Relaxed crystal structures

CaCrF6 (R-3), relaxed in r2SCAN:
{"group": "R-3", "cell": {"a": 5.277, "c": 14.234}, "sites": [["Ca", "3a", 0, 0, 0], ["Cr", "3b", 0, 0, 0.5], ["F", "18f", -0.0197, 0.271, 0.4255]]}

MnTiF6 (R-3), relaxed in r2SCAN:
{"group": "R-3", "cell": {"a": 5.254, "c": 13.817}, "sites": [["Mn", "3a", 0, 0, 0], ["Ti", "3b", 0, 0, 0.5], ["F", "18f", -0.0519, 0.2616, 0.4214]]}

GdInF6 (R-3), relaxed in r2SCAN:
{"group": "R-3", "cell": {"a": 5.939, "c": 14.892}, "sites": [["Gd", "3a", 0, 0, 0], ["In", "3b", 0, 0, 0.5], ["F", "18f", -0.0998, 0.2217, 0.4194]]}

GdCoF6 (R-3), relaxed in r2SCAN:
{"group": "R-3", "cell": {"a": 5.155, "c": 14.249}, "sites": [["Gd", "3a", 0, 0, 0], ["Co", "3b", 0, 0, 0.5], ["F", "18f", -0.0055, 0.2877, 0.4241]]}

MnGeF6 (R-3), relaxed in r2SCAN:
{"group": "R-3", "cell": {"a": 5.086, "c": 13.626}, "sites": [["Mn", "3a", 0, 0, 0], ["Ge", "3b", 0, 0, 0.5], ["F", "18f", -0.0307, 0.2726, 0.4235]]}
